Relaxed structures: VTe2H

In VTe2H, one V atom in 13 was replaced by Ti or Nb. All runs used one cell of 52 atoms, in which the atoms and the lattice relaxed.

VTe2H (R3m), relaxed in r2SCAN+D3(BJ):
{"group": "R3m", "cell": {"a": 3.437, "c": 21.744}, "sites": [["H", "3a", 0, 0, 0.3331], ["Te", "3a", 0, 0, 0.5816], ["Te", "3a", 0, 0, 0.7517], ["V", "3a", 0, 0, 0.0001]]}

VTe2H (R3m), relaxed in rVV10:
{"group": "R3m", "cell": {"a": 3.501, "c": 21.988}, "sites": [["H", "3a", 0, 0, 0.3331], ["Te", "3a", 0, 0, 0.5809], ["Te", "3a", 0, 0, 0.7523], ["V", "3a", 0, 0, 0.0001]]}

Ti substituting for V in VTe2H (R3m), 1 in 13, relaxed in r2SCAN+D3(BJ):
{"group": "R3", "cell": {"a": 12.404, "c": 21.659}, "sites": [["H", "3a", 0, 0, 0.3329], ["H", "9b", 0.0254, 0.5894, 0.9997], ["H", "9b", 0.0515, 0.1795, 0.6666], ["H", "9b", 0.1036, 0.3608, 0.9996], ["H", "9b", 0.1897, 0.1355, 0.9997], ["Te", "3a", 0, 0, 0.5813], ["Te", "3a", 0, 0, 0.7524], ["Te", "9b", 0.0266, 0.5907, 0.4194], ["Te", "9b", 0.0269, 0.5906, 0.2473], ["Te", "9b", 0.0523, 0.183, 0.9134], ["Te", "9b", 0.0524, 0.1831, 0.0866], ["Te", "9b", 0.1026, 0.3591, 0.4187], ["Te", "9b", 0.1029, 0.3598, 0.248], ["Te", "9b", 0.179, 0.1286, 0.4187], ["Te", "9b", 0.179, 0.1287, 0.2475], ["Ti", "3a", 0, 0, 0.0002], ["V", "9b", 0.0245, 0.5905, 0.6667], ["V", "9b", 0.0504, 0.1792, 0.3332], ["V", "9b", 0.1027, 0.3575, 0.6668], ["V", "9b", 0.1795, 0.1286, 0.6669]]}

Ti substituting for V in VTe2H (R3m), 1 in 13, relaxed in rVV10:
{"group": "R3", "cell": {"a": 12.612, "c": 21.996}, "sites": [["H", "3a", 0, 0, 0.6671], ["H", "9b", 0.0274, 0.4369, 0.3337], ["H", "9b", 0.0541, 0.8644, 0.0003], ["H", "9b", 0.1026, 0.7437, 0.3336], ["H", "9b", 0.1796, 0.0515, 0.3334], ["Te", "3a", 0, 0, 0.2472], ["Te", "3a", 0, 0, 0.4191], ["Te", "9b", 0.0258, 0.4359, 0.9141], ["Te", "9b", 0.0264, 0.4362, 0.0859], ["Te", "9b", 0.0504, 0.8714, 0.753], ["Te", "9b", 0.0505, 0.8715, 0.5808], ["Te", "9b", 0.1025, 0.7426, 0.9134], ["Te", "9b", 0.1029, 0.7426, 0.0867], ["Te", "9b", 0.1828, 0.0522, 0.087], ["Te", "9b", 0.1828, 0.0523, 0.913], ["Ti", "3a", 0, 0, 0.9998], ["V", "9b", 0.0242, 0.4361, 0.6665], ["V", "9b", 0.0509, 0.8714, 0.3331], ["V", "9b", 0.1006, 0.7427, 0.6666], ["V", "9b", 0.1792, 0.0504, 0.6667]]}

Nb substituting for V in VTe2H (R3m), 1 in 13, relaxed in r2SCAN+D3(BJ):
{"group": "R3", "cell": {"a": 12.436, "c": 21.768}, "sites": [["H", "3a", 0, 0, 0.667], ["H", "9b", 0.0266, 0.4361, 0.3336], ["H", "9b", 0.0521, 0.8692, 0.0003], ["H", "9b", 0.1015, 0.7421, 0.3336], ["H", "9b", 0.18, 0.0515, 0.3335], ["Nb", "3a", 0, 0, 0.9999], ["Te", "3a", 0, 0, 0.2484], ["Te", "3a", 0, 0, 0.418], ["Te", "9b", 0.0257, 0.4372, 0.9154], ["Te", "9b", 0.0264, 0.4374, 0.0846], ["Te", "9b", 0.0505, 0.8719, 0.7516], ["Te", "9b", 0.0505, 0.872, 0.582], ["Te", "9b", 0.1025, 0.7436, 0.9152], ["Te", "9b", 0.1027, 0.7437, 0.0849], ["Te", "9b", 0.1851, 0.0528, 0.0871], ["Te", "9b", 0.1852, 0.0529, 0.913], ["V", "9b", 0.0249, 0.4349, 0.6665], ["V", "9b", 0.0504, 0.8712, 0.3331], ["V", "9b", 0.1023, 0.7443, 0.6666], ["V", "9b", 0.1792, 0.0511, 0.6667]]}

Nb substituting for V in VTe2H (R3m), 1 in 13, relaxed in rVV10:
{"group": "R3", "cell": {"a": 12.664, "c": 21.97}, "sites": [["H", "3a", 0, 0, 0.333], ["H", "9b", 0.0262, 0.5913, 0.9997], ["H", "9b", 0.0514, 0.1799, 0.6665], ["H", "9b", 0.1028, 0.3598, 0.9997], ["H", "9b", 0.1827, 0.1306, 0.9997], ["Nb", "3a", 0, 0, 0.0001], ["Te", "3a", 0, 0, 0.5812], ["Te", "3a", 0, 0, 0.7524], ["Te", "9b", 0.0255, 0.5897, 0.419], ["Te", "9b", 0.0257, 0.5896, 0.2476], ["Te", "9b", 0.0527, 0.1848, 0.9121], ["Te", "9b", 0.0528, 0.1849, 0.0877], ["Te", "9b", 0.1038, 0.359, 0.4187], ["Te", "9b", 0.1041, 0.3597, 0.2479], ["Te", "9b", 0.1786, 0.128, 0.4188], ["Te", "9b", 0.1786, 0.1281, 0.2476], ["V", "9b", 0.0248, 0.589, 0.6667], ["V", "9b", 0.0511, 0.1792, 0.3333], ["V", "9b", 0.1016, 0.3583, 0.6668], ["V", "9b", 0.1792, 0.1288, 0.6669]]}
